Relaxed structures from a DFT study of gaseous MoCp2(OH); name: bis(cyclopentadienyl)(hydroxo)molybdenum

They can include metastable forms and fragments. An ion may have rearranged or come apart. Learned potentials proposed many of the starting structures.

The neutral form of MoCp2(OH) (10 C, 11 H, 1 Mo and 1 O atoms, doublet), relaxed in ωB97X-D3(BJ):
23
pbc="F F F"
Mo 0.12 -0.289 0.056
C 1.532 1.312 -0.789
C 2.313 0.451 0.017
C 1.842 0.533 1.367
C 0.763 1.446 1.414
C 0.572 1.929 0.078
H 1.666 1.503 -1.852
H 3.11 -0.197 -0.345
H 2.218 -0.043 2.213
H 0.214 1.754 2.302
H -0.159 2.675 -0.222
C -1.789 -1.596 0.248
C -1.327 -1.685 -1.102
C -1.381 -0.399 -1.687
C -1.879 0.491 -0.68
C -2.135 -0.252 0.519
H -1.79 -2.414 0.966
H -0.921 -2.581 -1.568
H -1.13 -0.143 -2.715
H -2.073 1.552 -0.817
H -2.55 0.135 1.448
O 0.939 -2.09 0.418
H 1.845 -2.091 0.731

The cation of MoCp2(OH) (10 C, 11 H, 1 Mo and 1 O atoms, charge +1, singlet), relaxed in ωB97X-D3(BJ):
23
pbc="F F F"
Mo 0.159 -0.358 0.074
C 1.48 1.29 -0.798
C 2.327 0.496 0.02
C 1.867 0.569 1.36
C 0.723 1.41 1.406
C 0.51 1.883 0.072
H 1.602 1.475 -1.864
H 3.158 -0.112 -0.341
H 2.282 0.028 2.212
H 0.173 1.703 2.298
H -0.228 2.624 -0.222
C -1.818 -1.6 0.215
C -1.357 -1.678 -1.121
C -1.319 -0.366 -1.669
C -1.812 0.517 -0.657
C -2.078 -0.238 0.529
H -1.877 -2.435 0.913
H -1.003 -2.583 -1.616
H -1.053 -0.102 -2.691
H -2.005 1.578 -0.786
H -2.487 0.141 1.464
O 0.932 -2.035 0.44
H 1.825 -2.206 0.761

The anion of MoCp2(OH) (10 C, 11 H, 1 Mo and 1 O atoms, charge -1, singlet), relaxed in ωB97X-D3(BJ):
23
pbc="F F F"
Mo -0.028 -0.133 0.252
C 2.281 -0.132 0.185
C 1.893 0.458 1.421
C 1.121 1.631 1.213
C 0.998 1.777 -0.217
C 1.707 0.697 -0.847
H 2.933 -0.993 0.043
H 2.058 0.005 2.398
H 0.738 2.306 1.976
H 0.502 2.603 -0.726
H 1.85 0.561 -1.919
C -1.603 0.616 -1.118
C -2.319 0.096 0.02
C -2.034 -1.294 0.06
C -1.185 -1.679 -1.017
C -0.907 -0.47 -1.754
H -1.638 1.648 -1.468
H -2.978 0.648 0.689
H -2.326 -1.951 0.878
H -0.865 -2.688 -1.273
H -0.325 -0.41 -2.673
O -0.156 -1.231 2.034
H 0.283 -2.066 1.843
